Relaxed structures: P63mc BeO(11-20) on Fm-3m CaS(100)

4 cells of BeO(11-20) on 5 of CaS(100), with [1-100] along [01-3]; the film is strained by +2.9% and −3.5% in the plane and +0.7% along its normal. The learned potential PET-MAD placed the film on the substrate, for up to three pairs of terminations. DFT then relaxed up to 6 Å on each side of the interface, with the rest of the substrate held and the rest of the film rigid, and the same atoms of each slab alone.

The interface (96 Be, 35 Ca, 96 O and 35 S atoms), relaxed in r2SCAN+rVV10:
262
Lattice="4.0193 8.0386 0 -8.0386 4.0193 0 0 0 48" pbc="T T F"
S -2.006 2.008 6.806
S -6.026 6.027 6.806
S -2.006 6.027 6.806
S 2.013 6.027 6.806
S -2.006 10.046 6.806
Ca -4.016 4.017 6.888
Ca 0.003 4.017 6.888
Ca -4.016 8.036 6.888
Ca 0.003 8.036 6.888
Ca -4.016 12.055 6.888
Ca -2.007 2.009 9.646
Ca -6.027 6.028 9.646
Ca -2.007 6.028 9.646
Ca 2.012 6.028 9.646
Ca -2.007 10.047 9.646
S 0 -0.001 9.681
S -4.019 4.019 9.681
S 0 4.019 9.681
S -4.019 8.038 9.681
S 0 8.038 9.681
Ca 0 0 12.504
S -2.01 2.01 12.504
Ca -4.019 4.019 12.504
Ca 0 4.019 12.504
S -6.029 6.029 12.504
S -2.01 6.029 12.504
S 2.01 6.029 12.504
Ca -4.019 8.039 12.504
Ca 0 8.039 12.504
S -2.01 10.048 12.504
S 0 0 15.346
Ca -2.01 2.01 15.346
S -4.019 4.019 15.346
S 0 4.019 15.346
Ca -6.029 6.029 15.346
Ca -2.01 6.029 15.346
Ca 2.01 6.029 15.346
S -4.019 8.039 15.346
S 0 8.039 15.346
Ca -2.01 10.048 15.346
Ca 0 0 18.188
S -2.01 2.01 18.188
Ca -4.019 4.019 18.188
Ca 0 4.019 18.188
S -6.029 6.029 18.188
S -2.01 6.029 18.188
S 2.01 6.029 18.188
Ca -4.019 8.039 18.188
Ca 0 8.039 18.188
S -2.01 10.048 18.188
S 0.004 0.009 21.024
Ca -2.018 1.993 21.042
S -4.019 4.002 21.008
S 0.002 4.013 21.032
Ca -6.029 6.038 21.006
Ca -1.998 6.007 21.002
Ca 2.027 6.039 21.032
S -4.004 8.046 21
S 0.013 8.02 21.031
Ca -1.995 10.042 21.03
Ca -4.082 3.973 23.813
S -1.999 5.916 23.76
S -6.044 6.122 23.762
Ca -3.939 8.052 23.772
S -2.089 1.915 23.948
Ca -0.019 4.002 23.865
Ca -8 4.094 23.861
S 2.143 6.102 23.882
Ca 0.025 7.939 23.89
S -1.965 10.027 23.855
O 0.129 0.791 26.348
Be -2.421 2.287 26.257
Be 1.959 6.302 26.267
O 0.613 7.175 26.321
O -3.87 2.934 26.373
O -1.139 3.221 26.416
O -3.425 9.113 26.44
O 1.969 4.746 26.476
O -5.237 5.144 26.532
O -2.009 6.905 26.543
Be 0.095 2.328 26.615
Be -6.482 4.272 26.62
Be -0.615 6.304 26.643
Be -2.066 8.42 26.62
Be -3.936 4.402 26.74
Be -4.658 8.276 26.751
O -2.291 1.201 27.608
O 2.974 6.827 27.627
Be 0.539 8.149 27.631
Be 3.179 8.41 27.63
Be -4.791 2.436 27.659
Be -1.445 4.096 27.735
O -0.993 8.902 27.7
Be -3.548 10.141 27.678
O -2.317 11.2 27.72
O 1.031 2.787 27.798
Be 1.151 4.415 27.769
O -2.948 4.859 27.83
O -0.318 5.228 27.778
Be -5.497 6.096 27.793
Be -2.841 6.464 27.802
O -4.353 7.194 27.839
Be -2.481 2.077 29.045
O -0.001 0.781 29.069
Be 0.178 2.392 29.136
O -3.997 2.823 29.082
O -1.299 3.179 29.104
Be -6.521 4.072 29.12
O 2.009 4.842 29.123
O -5.333 5.173 29.148
Be -0.487 6.138 29.136
Be 2.18 6.456 29.055
O 0.695 7.247 29.061
Be -1.822 8.488 29.118
O -3.339 9.238 29.1
Be -3.82 4.425 29.162
O -1.995 6.881 29.151
Be -4.518 8.131 29.172
O -2.314 1.186 30.43
Be -4.829 2.427 30.448
O 3.017 6.845 30.436
Be 0.528 8.124 30.438
Be 3.194 8.447 30.439
O 1.015 2.82 30.464
O -6.338 3.182 30.459
Be -1.485 4.09 30.456
Be 1.186 4.44 30.465
O -2.992 4.838 30.477
O -0.308 5.206 30.459
Be -5.515 6.1 30.473
Be -2.826 6.452 30.477
O -4.332 7.206 30.48
O -0.986 8.867 30.455
Be -3.51 10.13 30.454
O 0.01 0.818 31.81
Be -2.495 2.088 31.808
Be 0.187 2.427 31.81
O -4.01 2.828 31.81
O -1.314 3.192 31.809
Be -6.514 4.097 31.808
Be -3.832 4.436 31.81
O 2.019 4.837 31.81
O -5.333 5.202 31.809
Be -0.485 6.107 31.808
Be 2.197 6.446 31.81
O -2 6.847 31.81
O 0.696 7.211 31.809
Be -4.505 8.117 31.808
Be -1.823 8.456 31.81
O -3.324 9.221 31.809
Be -0.818 0.417 33.164
O -2.319 1.183 33.162
Be -4.837 2.427 33.164
O 1.015 2.828 33.164
O -6.338 3.192 33.162
Be -1.49 4.097 33.162
Be 1.192 4.436 33.164
O -3.005 4.837 33.164
O -0.309 5.202 33.162
Be -5.509 6.107 33.162
Be -2.827 6.446 33.164
O 3.024 6.847 33.164
O -4.329 7.211 33.162
Be 0.52 8.117 33.162
O -0.995 8.857 33.164
Be -3.5 10.126 33.162
O 0.01 0.818 34.517
Be -2.495 2.088 34.516
Be 0.187 2.427 34.517
O -4.01 2.828 34.517
O -1.314 3.192 34.516
Be -6.514 4.097 34.516
Be -3.832 4.436 34.517
O 2.019 4.837 34.517
O -5.333 5.202 34.516
Be -0.485 6.107 34.516
Be 2.197 6.446 34.517
O -2 6.847 34.517
O 0.696 7.211 34.516
Be -4.505 8.117 34.516
Be -1.823 8.456 34.517
O -3.324 9.221 34.516
Be -0.818 0.417 35.871
O -2.319 1.183 35.87
Be -4.837 2.427 35.871
O 1.015 2.828 35.871
O -6.338 3.192 35.87
Be -1.49 4.097 35.87
Be 1.192 4.436 35.871
O -3.005 4.837 35.871
O -0.309 5.202 35.87
Be -5.509 6.107 35.87
Be -2.827 6.446 35.871
O 3.024 6.847 35.871
O -4.329 7.211 35.87
Be 0.52 8.117 35.87
O -0.995 8.857 35.871
Be -3.5 10.126 35.87
O 0.01 0.818 37.225
Be -2.495 2.088 37.224
Be 0.187 2.427 37.225
O -4.01 2.828 37.225
O -1.314 3.192 37.224
Be -6.514 4.097 37.224
Be -3.832 4.436 37.225
O 2.019 4.837 37.225
O -5.333 5.202 37.224
Be -0.485 6.107 37.224
Be 2.197 6.446 37.225
O -2 6.847 37.225
O 0.696 7.211 37.224
Be -4.505 8.117 37.224
Be -1.823 8.456 37.225
O -3.324 9.221 37.224
Be -0.826 0.416 38.555
O -2.318 1.186 38.57
Be -4.845 2.425 38.555
O 1.012 2.824 38.572
O -6.337 3.196 38.57
Be -1.494 4.103 38.553
Be 1.184 4.435 38.555
O -3.007 4.834 38.572
O -0.309 5.205 38.57
Be -5.514 6.113 38.553
Be -2.835 6.444 38.555
O 3.022 6.844 38.572
O -4.328 7.215 38.57
Be 0.515 8.123 38.553
O -0.997 8.853 38.572
Be -3.504 10.132 38.553
O 0.01 0.819 39.932
O -4.009 2.829 39.932
O -1.314 3.193 39.931
O 2.02 4.838 39.932
O -5.333 5.203 39.931
O -2 6.848 39.932
O 0.695 7.212 39.931
O -3.324 9.222 39.931
Be -2.489 2.1 39.96
Be 0.181 2.414 39.964
Be -6.508 4.11 39.96
Be -3.838 4.424 39.964
Be -0.479 6.12 39.96
Be 2.19 6.434 39.964
Be -4.499 8.129 39.96
Be -1.829 8.443 39.964
Be -1.536 4.3 41.062
Be 1.004 4.354 41.066
Be -5.555 6.309 41.062
Be -3.015 6.364 41.066
Be 0.474 8.319 41.062
Be 3.014 8.374 41.066
Be -3.545 10.329 41.062
Be -1.006 10.383 41.066
O 1.065 2.834 41.244
O -2.955 4.844 41.244
O -0.284 5.162 41.242
O 3.074 6.853 41.244
O -4.303 7.172 41.242
O -0.945 8.863 41.244
O 1.726 9.181 41.242
O -2.294 11.191 41.242

The strained slab of P63mc BeO(11-20) alone (96 Be and 96 O atoms), relaxed in r2SCAN+rVV10:
192
Lattice="4.0193 8.0386 0 -8.0386 4.0193 0 0 0 28" pbc="T T F"
O 0.072 0.816 6.587
O -3.947 2.826 6.587
O -1.278 3.14 6.587
O 2.082 4.835 6.587
O -5.298 5.149 6.587
O -1.937 6.845 6.587
O 0.732 7.159 6.587
O -3.288 9.169 6.587
Be -2.53 2.277 6.761
Be 0.011 2.335 6.761
Be -6.549 4.286 6.761
Be -4.008 4.345 6.761
Be -0.52 6.296 6.761
Be 2.021 6.355 6.761
Be -4.54 8.306 6.761
Be -1.998 8.364 6.761
O -2.309 1.175 7.899
O 1.025 2.819 7.899
O -6.328 3.185 7.899
Be -1.471 4.098 7.863
Be 1.2 4.414 7.863
O -2.994 4.829 7.899
O -0.299 5.195 7.899
Be -5.49 6.107 7.863
Be -2.82 6.424 7.863
O 3.035 6.839 7.899
O -4.319 7.204 7.899
Be 0.539 8.117 7.863
Be 3.209 8.434 7.863
O -0.985 8.848 7.899
Be -3.48 10.127 7.863
Be -0.81 10.444 7.863
O 0.018 0.808 9.265
Be -2.487 2.082 9.278
Be 0.193 2.418 9.279
O -4.002 2.818 9.265
O -1.305 3.188 9.265
Be -6.506 4.091 9.278
Be -3.826 4.428 9.279
O 2.027 4.827 9.265
O -5.324 5.197 9.265
Be -0.477 6.101 9.278
Be 2.203 6.437 9.279
O -1.992 6.837 9.265
O 0.705 7.207 9.265
Be -4.497 8.111 9.278
Be -1.817 8.447 9.279
O -3.314 9.216 9.265
Be -0.809 0.409 10.613
O -2.308 1.173 10.616
Be -4.828 2.418 10.613
O 1.027 2.82 10.617
O -6.328 3.183 10.616
Be -1.481 4.089 10.612
Be 1.2 4.428 10.613
O -2.992 4.829 10.617
O -0.299 5.192 10.616
Be -5.5 6.098 10.612
Be -2.819 6.438 10.613
O 3.037 6.839 10.617
O -4.318 7.202 10.616
Be 0.528 8.108 10.612
O -0.982 8.849 10.617
Be -3.491 10.118 10.612
O 0.02 0.809 11.966
Be -2.485 2.079 11.965
Be 0.197 2.418 11.966
O -3.999 2.819 11.966
O -1.304 3.184 11.965
Be -6.504 4.089 11.965
Be -3.822 4.428 11.966
O 2.03 4.829 11.966
O -5.323 5.193 11.965
Be -0.475 6.098 11.965
Be 2.207 6.437 11.966
O -1.989 6.838 11.966
O 0.706 7.203 11.965
Be -4.494 8.108 11.965
Be -1.812 8.447 11.966
O -3.313 9.213 11.965
Be -0.807 0.408 13.32
O -2.309 1.174 13.319
Be -4.827 2.418 13.32
O 1.025 2.819 13.32
O -6.328 3.184 13.319
Be -1.48 4.089 13.319
Be 1.202 4.428 13.32
O -2.994 4.829 13.32
O -0.299 5.193 13.319
Be -5.499 6.098 13.319
Be -2.817 6.437 13.32
O 3.035 6.838 13.32
O -4.318 7.203 13.319
Be 0.53 8.108 13.319
O -0.985 8.848 13.32
Be -3.489 10.118 13.319
O 0.02 0.809 14.674
Be -2.485 2.079 14.672
Be 0.197 2.418 14.674
O -3.999 2.819 14.674
O -1.304 3.184 14.673
Be -6.504 4.089 14.672
Be -3.822 4.428 14.674
O 2.03 4.829 14.674
O -5.323 5.193 14.673
Be -0.475 6.098 14.672
Be 2.207 6.437 14.674
O -1.989 6.838 14.674
O 0.706 7.203 14.673
Be -4.494 8.108 14.672
Be -1.812 8.447 14.674
O -3.313 9.213 14.673
Be -0.807 0.408 16.028
O -2.309 1.174 16.026
Be -4.827 2.418 16.028
O 1.025 2.819 16.028
O -6.328 3.184 16.026
Be -1.48 4.089 16.026
Be 1.202 4.428 16.028
O -2.994 4.829 16.028
O -0.299 5.193 16.026
Be -5.499 6.098 16.026
Be -2.817 6.437 16.028
O 3.035 6.838 16.028
O -4.318 7.203 16.026
Be 0.53 8.108 16.026
O -0.985 8.848 16.028
Be -3.489 10.118 16.026
O 0.02 0.809 17.381
Be -2.485 2.079 17.38
Be 0.197 2.418 17.381
O -3.999 2.819 17.381
O -1.304 3.184 17.38
Be -6.504 4.089 17.38
Be -3.822 4.428 17.381
O 2.03 4.829 17.381
O -5.323 5.193 17.38
Be -0.475 6.098 17.38
Be 2.207 6.437 17.381
O -1.989 6.838 17.381
O 0.706 7.203 17.38
Be -4.494 8.108 17.38
Be -1.812 8.447 17.381
O -3.313 9.213 17.38
Be -0.815 0.407 18.711
O -2.308 1.177 18.727
Be -4.835 2.417 18.711
O 1.023 2.816 18.728
O -6.327 3.187 18.727
Be -1.484 4.095 18.71
Be 1.194 4.426 18.711
O -2.997 4.826 18.728
O -0.298 5.197 18.727
Be -5.503 6.105 18.71
Be -2.825 6.436 18.711
O 3.032 6.835 18.728
O -4.318 7.206 18.727
Be 0.526 8.114 18.71
O -0.987 8.845 18.728
Be -3.494 10.124 18.71
O 0.02 0.811 20.088
Be -2.479 2.092 20.116
Be 0.191 2.406 20.12
O -3.999 2.82 20.088
O -1.304 3.185 20.087
Be -6.498 4.101 20.116
Be -3.828 4.416 20.12
O 2.03 4.83 20.088
O -5.323 5.194 20.087
Be -0.469 6.111 20.116
Be 2.201 6.425 20.12
O -1.989 6.839 20.088
O 0.706 7.204 20.087
Be -4.488 8.121 20.116
Be -1.819 8.435 20.12
O -3.314 9.213 20.087
Be -1.525 4.291 21.218
Be 1.014 4.346 21.222
Be -5.545 6.301 21.218
Be -3.005 6.355 21.222
Be 0.484 8.31 21.218
Be 3.024 8.365 21.222
Be -3.535 10.32 21.218
Be -0.995 10.375 21.222
O 1.075 2.826 21.401
O -2.944 4.835 21.401
O -0.274 5.154 21.399
O 3.085 6.845 21.401
O -4.293 7.163 21.399
O -0.935 8.855 21.401
O 1.736 9.173 21.399
O -2.283 11.183 21.399
